Relaxed structures from a DFT study of an O vacancy near the interface of amorphous Al2O3 on amorphous In3GaZn2O8

They can include metastable forms and reference structures, such as a clean host or a free molecule. Learned potentials proposed many of the starting structures, and made any amorphous part.

A periodic cell (Al52Ga10In30O157Zn20), relaxed in HSE06:
269
Lattice="11 0 0 0 11 0 0 0 26.1985" pbc="T T T"
O 0.341 10.07 0.228
O 7.552 9.428 0.344
In 8.243 3.438 0.438
O 5.534 7.182 0.636
Zn 3.555 0.309 0.744
In 2.61 3.704 0.691
Zn 6.859 0.179 0.817
O 9.395 5.049 0.909
Ga 5.758 5.297 1.026
In 3.469 7.488 1.108
O 1.332 7.72 1.131
O 5.997 3.095 1.174
In 9.426 9.07 1.163
In 0.217 5.958 1.4
O 3.914 5.187 1.462
Zn 0.034 2.266 1.665
O 3.286 9.669 1.75
O 9.148 2.172 1.766
O 3.348 1.96 1.941
Zn 1.335 9.719 2.03
O 1.095 3.839 2.245
O 9.631 7.389 2.396
O 5.903 10.992 2.544
O 6.733 5.633 2.623
Zn 8.682 5.587 2.628
O 0.824 0.674 2.698
In 5.379 2.051 2.848
O 8.984 10.36 2.804
O 4.036 7.306 3.132
Zn 4.186 5.161 3.44
Ga 2.347 1.43 3.451
In 4.386 9.47 3.544
Zn 8.98 2.578 3.624
O 0.776 6.404 3.569
O 0.459 9.296 3.807
Ga 10.386 10.852 3.936
O 7.204 1.849 3.97
O 9.598 4.411 3.971
Ga 10.443 7.622 4.119
O 3.558 0.304 4.292
O 4.825 3.49 4.258
In 0.786 4.378 4.298
In 7.411 10.651 4.282
In 6.715 6.778 4.394
Zn 2.53 7.081 4.431
O 6.166 8.945 4.594
O 10.15 1.468 4.815
O 1.884 2.554 4.832
O 2.746 5.209 4.828
O 8.732 7.134 4.954
O 3.238 8.676 5.344
O 7.067 4.758 5.506
O 9.307 10.105 5.579
In 6.484 2.647 5.748
Zn 1.415 9.25 5.699
O 5.322 6.562 5.875
In 3.441 3.727 6.036
In 9.071 4.87 6.008
O 0.155 7.79 5.966
Zn 3.654 0.306 6.228
O 7.125 0.567 6.26
Zn 1.069 1.744 6.425
O 0.139 4.553 6.357
O 4.621 2.019 6.557
In 5.042 8.369 6.641
In 9.229 0.993 6.724
In 9.15 8.359 6.827
O 1.504 10.822 6.817
O 8.29 2.978 6.913
Zn 6.114 5.303 7.133
Zn 0.472 6.301 7.277
O 4.727 10.231 7.424
O 9.352 6.34 7.541
O 2.289 2.891 7.624
O 7.246 8.777 7.725
O 10.761 1.904 7.803
O 4.462 4.478 7.839
In 6.659 10.887 8.224
Ga 0.838 10.181 8.485
In 4.111 2.401 8.637
In 0.569 3.697 8.572
O 10.282 9.081 8.606
O 4.846 7.58 8.704
O 8.593 0.57 8.795
O 2.138 8.914 8.801
O 6.929 4.953 8.91
O 6.113 1.811 9.04
In 7.943 2.881 8.954
Zn 8.743 5.706 9.23
Zn 1.794 7.046 9.2
In 3.947 9.621 9.354
O 3.489 0.657 9.572
In 6.693 8.003 9.641
O 9.657 4.031 9.707
In 4.798 5.444 9.699
O 0.568 0.123 10.031
O 5.931 9.907 10.125
Ga 10.106 8.308 10.299
O 1.567 3.877 10.434
O 8.525 7.281 10.398
O 4.49 3.426 10.565
In 9.625 0.534 10.658
O 3.13 6.46 10.676
O 0.457 7.202 10.758
Zn 2.227 0.333 10.948
Zn 6.028 2.119 11.036
O 8.052 2.117 10.973
O 5.933 6.579 11.142
Ga 2.925 3.229 11.542
O 9.715 9.607 11.617
In 1.363 5.599 11.697
O 3.299 9.646 11.725
In 9.358 3.499 11.815
Zn 5.297 10.393 12.058
Zn 7.685 6.538 12.184
In 4.293 7.445 12.161
O 2.364 1.665 12.324
O 10.333 1.622 12.386
O 5.442 1.194 12.572
O 7.867 4.689 12.681
O 10.786 4.678 12.688
O 2.887 4.568 12.788
O 5.763 8.735 12.838
Ga 9.8 8.952 13.346
Ga 0.881 1.508 13.392
O 8.396 7.769 13.536
In 2.301 9.35 13.556
O 0.457 8.228 13.818
O 3.245 7.512 13.914
Ga 5.976 1.739 14.246
O 5.639 3.645 14.207
Al 7.406 4.157 14.304
O 7.796 2.358 14.418
Al 10.945 4.335 14.385
Zn 3.874 4.415 14.378
O 1.226 10.968 14.357
In 6.851 8.777 14.566
O 0.678 2.772 14.697
O 9.412 10.053 14.84
O 6.478 10.815 14.811
O 1.124 5.488 14.882
O 9.355 4.521 15.123
Al 0.661 7.139 15.208
In 8.989 1.048 15.438
O 7.125 5.616 15.405
O 2.989 9.458 15.591
O 3.929 5.818 15.832
Al 3.564 7.707 15.818
O 10.033 7.283 15.937
O 5.506 7.732 15.91
O 5.221 1.636 16.045
Al 8.796 5.976 16.007
Al 1.711 10.553 16.125
O 2.877 3.538 16.204
Al 9.619 9.017 16.33
Al 5.624 5.897 16.418
O 1.892 7.165 16.432
Al 6.111 0.174 16.5
Al 1.11 2.625 16.499
Al 2.171 5.268 16.491
O 7.912 8.586 16.565
O 10.27 2.042 16.743
O 1.95 1.128 16.816
O 0.21 9.746 16.876
O 7.806 0.376 17.015
Al 4.4 2.921 16.974
O 0.469 4.249 17.079
O 5.576 4.247 17.276
Al 9.684 3.606 17.424
O 5.391 9.876 17.409
Al 6.412 8.308 17.491
O 8.78 5.187 17.592
O 7.92 2.918 17.846
O 6.537 6.463 17.948
O 3.872 7.784 17.882
Al 7.141 4.495 18.124
O 2.52 10.28 18.201
O 2.417 5.316 18.297
Al 4.003 9.43 18.384
Al 7.837 1.308 18.497
O 4.072 2.072 18.474
Al 0.772 9.644 18.625
Al 2.443 1.128 18.701
O 1.334 2.567 18.776
Al 2.615 6.966 18.829
Al 1.029 4.389 19.019
O 1.257 8.033 19.146
O 6.342 0.663 19.183
O 10.095 3.504 19.215
O 6.724 8.584 19.245
O 10.076 9.126 19.228
O 10.965 5.774 19.432
O 9.255 0.944 19.467
O 0.708 0.216 19.554
Al 10.82 1.884 19.573
Al 7.131 6.856 19.691
O 7.394 4.795 19.875
Al 9.351 5.079 19.94
Al 10.602 7.467 19.892
Al 4.953 1.603 19.993
O 8.847 6.852 20.015
O 4.442 9.41 20.156
Al 6.288 10.026 20.311
Al 9.427 10.367 20.268
O 3.249 0.91 20.417
O 3.345 6.79 20.463
O 1.784 4.315 20.859
O 5.854 6.439 20.88
O 5.83 2.877 20.983
O 7.902 10.231 21.053
Al 4.726 7.799 21.249
O 0.407 1.915 21.288
Al 6.06 4.685 21.337
O 5.476 0.415 21.399
Al 0.902 0.197 21.469
Al 3.723 10.525 21.493
O 9.75 4.681 21.626
Al 2.87 5.523 21.587
O 0.07 7.461 21.612
O 2.027 9.831 21.565
O 10.359 10.404 21.74
O 6.075 8.837 21.942
Al 1.325 3.129 22.087
O 4.288 4.621 22.217
Al 6.438 1.71 22.312
Al 1.63 8.156 22.382
Al 0.028 5.775 22.513
O 3.56 8.217 22.581
Al 7.479 9.587 22.641
O 8.103 2.303 22.681
O 7.115 4.866 22.848
O 1.803 6.302 22.759
O 2.715 2.456 23.024
Al 8.762 4.106 22.98
O 0.552 4.05 23.332
O 3.91 10.914 23.311
O 0.971 0.43 23.433
Al 10.373 9.978 23.43
O 6.957 0.086 23.544
Al 4.096 3.441 23.539
O 8.892 8.895 23.462
O 5.526 2.396 23.705
O 9.76 5.903 23.777
Al 2.594 0.894 23.877
O 0.682 8.807 23.86
Al 8.518 1.528 24.249
O 4.948 6.401 24.165
Al 4.098 7.882 24.211
Al 6.507 5.748 24.275
Al 5.359 10.785 24.33
Al 9.193 7.392 24.434
O 9.775 0.305 24.548
O 9.286 3.343 24.588
O 5.364 9.08 24.8
O 7.505 7.105 24.871
Al 0.025 3.829 24.993
Al 0.472 0.591 25.347
O 3.994 3.371 25.33
O 2.781 8.073 25.345
O 2.296 0.669 25.554
O 7.425 1.752 25.642
Al 5.656 2.543 25.613
O 6.582 4.596 25.627
Al 0.974 8.431 25.631
O 5.164 0.709 25.843
O 10.208 7.814 25.798
Al 6.514 8.212 25.841
O 0.333 2.287 25.879
O 1.083 4.887 25.954

A periodic cell (Al52Ga10In30O158Zn20), relaxed in r2SCAN:
270
Lattice="11 0 0 0 11 0 0 0 26.1985" pbc="T T T"
O 0.341 10.074 0.216
O 7.546 9.469 0.295
In 8.25 3.488 0.42
O 5.546 7.157 0.643
In 2.555 3.728 0.666
Zn 6.899 0.244 0.783
Zn 3.595 0.307 0.755
O 9.226 5.18 0.966
Ga 5.737 5.266 1.059
In 3.467 7.456 1.109
In 9.418 9.124 1.129
O 5.975 3.173 1.178
O 1.318 7.736 1.153
In 0.095 6.019 1.372
O 3.867 5.196 1.453
O 9.16 2.205 1.738
Zn 0.041 2.272 1.657
O 3.289 9.666 1.755
O 3.337 1.989 1.914
Zn 1.339 9.715 2.013
O 1.03 3.884 2.219
O 5.895 0.099 2.45
O 9.485 7.469 2.427
O 0.841 0.695 2.666
Zn 8.514 5.668 2.709
O 8.968 10.492 2.681
In 5.361 2.109 2.845
O 6.567 5.623 2.759
O 3.988 7.263 3.157
Ga 2.381 1.424 3.427
Zn 4.203 5.192 3.453
Zn 8.956 2.642 3.588
O 0.644 6.441 3.55
In 4.345 9.439 3.58
O 0.391 9.33 3.749
Ga 10.357 10.906 3.842
O 7.203 1.929 3.968
O 9.5 4.458 3.975
Ga 10.305 7.675 4.116
In 7.348 10.675 4.134
O 3.605 0.332 4.303
O 4.774 3.513 4.298
In 0.715 4.402 4.253
Zn 2.361 7.097 4.275
O 6.226 8.931 4.258
In 6.559 6.872 4.559
O 10.164 1.502 4.782
O 1.876 2.581 4.774
O 2.704 5.26 4.828
O 8.651 7.07 5.045
O 3.049 8.663 5.234
O 9.184 10.09 5.458
O 6.97 4.831 5.643
In 6.398 2.717 5.74
Zn 1.269 9.315 5.658
O 0.007 7.89 5.909
In 9.045 4.935 6.045
In 3.298 3.76 6.077
O 6.929 0.553 6.157
Zn 1.023 1.669 6.222
O 5.352 6.813 6.232
Zn 3.666 0.288 6.264
O 0.141 4.598 6.281
In 9.043 0.938 6.57
O 4.514 2.079 6.595
O 1.68 10.78 6.813
O 8.312 2.951 6.89
In 9.118 8.352 6.87
Zn 0.587 6.322 7.054
In 3.957 8.012 7.069
Zn 6.058 5.372 7.279
O 4.507 10.101 7.546
O 10.802 1.285 7.645
O 2.102 2.784 7.65
O 9.542 6.335 7.671
O 2.156 7.136 7.739
O 4.343 4.553 7.945
O 7.378 8.772 7.917
In 6.539 10.757 8.079
Ga 0.642 10.611 8.457
O 8.437 0.612 8.675
In 4.006 2.493 8.667
O 10.297 9.264 8.652
O 5.99 1.743 8.968
In 0.457 2.814 9.015
In 7.813 2.796 8.95
O 6.971 4.855 8.956
O 4.62 7.796 9.129
Zn 8.813 5.572 9.264
Zn 2.058 7.587 9.579
O 1.902 9.637 9.598
In 4.035 9.939 9.675
O 9.634 3.745 9.764
In 6.664 8.081 9.761
In 4.752 5.379 9.878
O 3.46 0.958 9.966
O 0.255 0.803 10.063
Ga 10.143 8.212 10.196
O 6.1 10.089 10.172
O 1.71 3.689 10.401
O 8.556 7.221 10.375
O 0.435 6.987 10.541
In 9.267 0.306 10.579
O 4.537 3.394 10.656
Zn 1.926 0.203 10.929
Zn 5.857 1.773 10.93
O 3.105 6.44 10.896
O 7.943 1.891 11.047
O 5.985 6.512 11.156
Ga 2.985 2.935 11.601
In 1.377 5.404 11.62
O 9.859 9.535 11.558
O 3.566 9.587 11.924
In 9.233 3.256 11.972
Zn 7.777 6.507 12.132
In 4.412 7.498 12.217
O 2.167 1.451 12.361
O 10.798 4.466 12.606
O 7.864 4.662 12.636
O 5.252 1.288 12.662
O 6.092 8.626 12.73
Zn 5.407 10.399 12.717
O 2.796 4.308 12.813
O 10.02 1.462 13.051
Ga 9.891 8.903 13.322
O 8.584 7.619 13.523
Ga 0.813 1.425 13.57
In 2.377 9.362 13.631
O 0.558 8.188 13.75
O 3.367 7.513 13.982
Ga 5.855 2.047 14.206
O 5.602 3.898 14.228
Al 0.005 4.305 14.337
Al 7.426 4.27 14.299
O 7.683 2.461 14.41
Zn 3.786 4.58 14.352
O 1.216 10.887 14.488
In 7.025 8.603 14.585
O 6.311 10.588 14.637
O 0.809 2.807 14.746
O 1.169 5.487 14.827
O 9.403 9.973 14.793
O 9.398 4.548 15.05
In 9.095 1.111 15.16
Al 0.714 7.131 15.175
O 7.195 5.713 15.394
O 3.075 9.467 15.652
O 5.192 1.636 15.932
O 3.953 5.83 15.886
O 10.107 7.298 15.932
Al 3.621 7.71 15.869
O 5.559 7.726 15.931
Al 8.883 5.986 15.996
Al 1.778 10.533 16.224
Al 6.089 0.125 16.29
O 2.896 3.562 16.252
Al 9.674 9.03 16.333
Al 5.67 5.895 16.417
O 1.915 7.169 16.427
Al 1.156 2.642 16.537
Al 2.182 5.274 16.521
O 7.981 8.561 16.606
O 10.287 2.045 16.677
O 7.784 0.434 16.766
O 2.007 1.142 16.833
Al 4.428 2.928 16.943
O 0.239 9.749 16.91
O 0.488 4.279 17.087
O 5.636 4.229 17.235
Al 9.699 3.581 17.413
O 5.438 9.905 17.38
Al 6.452 8.32 17.496
O 8.811 5.175 17.565
O 7.949 2.906 17.824
O 3.904 7.801 17.889
O 6.558 6.458 17.962
Al 7.178 4.479 18.122
O 2.542 10.273 18.191
Al 7.865 1.246 18.335
O 2.44 5.335 18.322
O 4.135 2.061 18.437
Al 4.053 9.457 18.369
Al 2.485 1.143 18.696
Al 0.786 9.639 18.656
O 1.354 2.574 18.756
Al 2.65 6.984 18.848
Al 1.046 4.4 19.025
O 6.414 0.643 19.162
O 10.108 3.492 19.207
O 1.28 8.031 19.166
O 6.762 8.6 19.246
O 10.091 9.117 19.242
O 9.274 0.894 19.357
O 10.975 5.773 19.441
Al 10.826 1.869 19.546
O 0.74 0.22 19.556
Al 7.152 6.862 19.689
O 7.423 4.787 19.872
Al 9.366 5.067 19.948
Al 10.613 7.463 19.901
Al 5.019 1.603 19.954
O 8.863 6.848 20.028
O 4.474 9.424 20.149
Al 6.325 10.048 20.302
Al 9.428 10.368 20.26
O 3.294 0.926 20.389
O 3.37 6.806 20.477
O 1.803 4.316 20.847
O 5.875 6.45 20.875
O 5.852 2.89 20.958
O 7.922 10.243 21.077
O 0.4 1.922 21.271
Al 6.076 4.694 21.322
Al 4.748 7.81 21.265
O 5.512 0.429 21.385
Al 0.908 0.208 21.47
Al 3.747 10.545 21.48
O 9.771 4.675 21.631
Al 2.884 5.529 21.583
O 0.08 7.471 21.622
O 2.045 9.851 21.555
O 10.367 10.414 21.735
O 6.091 8.841 21.965
Al 1.337 3.126 22.068
O 4.302 4.625 22.196
Al 6.447 1.738 22.295
Al 1.647 8.169 22.382
Al 0.043 5.782 22.519
O 3.567 8.241 22.584
O 8.117 2.307 22.68
Al 7.496 9.59 22.66
O 7.128 4.877 22.835
O 1.821 6.309 22.759
O 2.728 2.446 22.998
Al 8.766 4.105 22.977
O 0.584 4.054 23.319
O 3.937 10.926 23.297
O 0.982 0.442 23.431
Al 10.385 9.988 23.43
Al 4.093 3.454 23.52
O 8.912 8.898 23.478
O 6.983 0.097 23.572
O 5.538 2.432 23.687
O 9.77 5.902 23.782
Al 2.615 0.893 23.879
O 0.695 8.817 23.863
O 4.941 6.407 24.137
Al 8.494 1.499 24.247
Al 4.097 7.89 24.214
Al 6.501 5.756 24.261
Al 5.369 10.791 24.345
Al 9.192 7.386 24.445
O 9.785 0.314 24.558
O 9.299 3.354 24.593
O 5.349 9.087 24.823
O 7.499 7.109 24.87
Al 0.035 3.832 24.963
Al 0.493 0.598 25.349
O 3.965 3.396 25.309
O 2.776 8.056 25.35
O 2.318 0.637 25.556
Al 5.65 2.603 25.599
O 6.552 4.58 25.589
Al 0.982 8.427 25.633
O 7.422 1.783 25.651
O 5.157 0.76 25.823
O 10.22 7.784 25.817
O 0.394 2.309 25.87
O 1.006 4.942 25.945
Al 6.512 8.216 25.857
